Relaxed crystal structures

Ti2Se3S3 (Pm), relaxed in r2SCAN:
{"group": "Pm", "cell": {"a": 5.177, "b": 3.485, "c": 9.321, "beta": 98.05}, "sites": [["Ti", "1a", 0.285, 0, 0.643], ["Ti", "1b", 0.7225, 0.5, 0.3584], ["S", "1a", 0.77, 0, 0.5462], ["S", "1b", 0.2398, 0.5, 0.4558], ["Se", "1b", 0.5585, 0.5, 0.81], ["Se", "1b", 0.1184, 0.5, 0.8246], ["Se", "1a", 0.8806, 0, 0.1749], ["S", "1a", 0.4712, 0, 0.2068]]}

Nb2Se3S3 (P-1), relaxed in r2SCAN:
{"group": "P-1", "cell": {"a": 5.12, "b": 6.906, "c": 9.822, "alpha": 89.6, "beta": 96.72, "gamma": 90.21}, "sites": [["Nb", "2i", 0.2845, 0.9025, 0.6452], ["Nb", "2i", 0.281, 0.3466, 0.6363], ["S", "2i", 0.2366, 0.114, 0.4421], ["S", "2i", 0.2449, 0.635, 0.4623], ["Se", "2i", 0.5302, 0.6211, 0.8145], ["Se", "2i", 0.081, 0.6185, 0.7896], ["Se", "2i", 0.1395, 0.1268, 0.8426], ["S", "2i", 0.5459, 0.1292, 0.8012]]}

Nb2Se3S3 (P-1), relaxed in r2SCAN:
{"group": "P-1", "cell": {"a": 5.224, "b": 6.934, "c": 9.706, "alpha": 89.96, "beta": 97.25, "gamma": 89.94}, "sites": [["Nb", "2i", 0.2906, 0.9054, 0.6582], ["Nb", "2i", 0.2881, 0.3475, 0.6494], ["Se", "2i", 0.2329, 0.1141, 0.4372], ["Se", "2i", 0.2373, 0.6342, 0.4575], ["S", "2i", 0.5302, 0.6223, 0.794], ["Se", "2i", 0.127, 0.6231, 0.8242], ["S", "2i", 0.1323, 0.1311, 0.8284], ["S", "2i", 0.5199, 0.1318, 0.835]]}

Zr2Se3S3 (Pm), relaxed in r2SCAN:
{"group": "Pm", "cell": {"a": 5.272, "b": 3.708, "c": 9.53, "beta": 97.14}, "sites": [["Zr", "1a", 0.285, 0, 0.648], ["Zr", "1b", 0.719, 0.5, 0.3585], ["S", "1a", 0.7653, 0, 0.5527], ["S", "1b", 0.2401, 0.5, 0.4542], ["Se", "1b", 0.549, 0.5, 0.8233], ["Se", "1b", 0.1073, 0.5, 0.8277], ["Se", "1a", 0.8811, 0, 0.1726], ["S", "1a", 0.4713, 0, 0.2024]]}

Th2Te3Se3 (Pm), relaxed in r2SCAN:
{"group": "Pm", "cell": {"a": 5.879, "b": 4.341, "c": 10.492, "beta": 97.8}, "sites": [["Th", "1a", 0.285, 0, 0.647], ["Th", "1b", 0.7128, 0.5, 0.3575], ["Se", "1a", 0.768, 0, 0.5538], ["Se", "1b", 0.2348, 0.5, 0.4506], ["Te", "1b", 0.5847, 0.5, 0.8146], ["Te", "1b", 0.128, 0.5, 0.8509], ["Te", "1a", 0.8723, 0, 0.1596], ["Se", "1a", 0.4537, 0, 0.2061]]}

Zr2Se3S3 (P21/m), relaxed in r2SCAN:
{"group": "P2_1/m", "cell": {"a": 5.355, "b": 3.711, "c": 18.984, "beta": 97.56}, "sites": [["Zr", "2e", 0.2871, 0.25, 0.5797], ["Se", "2e", 0.7627, 0.25, 0.5269], ["Se", "2e", 0.5487, 0.75, 0.6668], ["Se", "2e", 0.1115, 0.75, 0.6682], ["Zr", "2e", 0.2833, 0.25, 0.0717], ["S", "2e", 0.7623, 0.25, 0.0262], ["S", "2e", 0.5154, 0.75, 0.154], ["S", "2e", 0.1298, 0.75, 0.1545]]}

Zr2Se3S3 (Pm), relaxed in r2SCAN:
{"group": "Pm", "cell": {"a": 5.367, "b": 3.711, "c": 9.483, "beta": 97.54}, "sites": [["Zr", "1a", 0.285, 0, 0.654], ["Zr", "1b", 0.7152, 0.5, 0.3514], ["S", "1a", 0.7617, 0, 0.5509], ["Se", "1b", 0.2366, 0.5, 0.4447], ["Se", "1b", 0.5463, 0.5, 0.8276], ["Se", "1b", 0.1108, 0.5, 0.8314], ["S", "1a", 0.8685, 0, 0.1854], ["S", "1a", 0.4835, 0, 0.1864]]}

Ba2Te3Se3 (Cm), relaxed in r2SCAN:
{"group": "Cm", "cell": {"a": 10.868, "b": 10.955, "c": 4.293, "beta": 89.34}, "sites": [["Ba", "4b", 0.25, 0.2354, 0], ["Te", "2a", 0.0077, 0, 0.8828], ["Se", "2a", 0.2016, 0, 0.5149], ["Te", "2a", 0.8046, 0, 0.4919], ["Te", "2a", 0.5053, 0, 0.1494], ["Se", "4b", 0.4998, 0.1937, 0.4901]]}
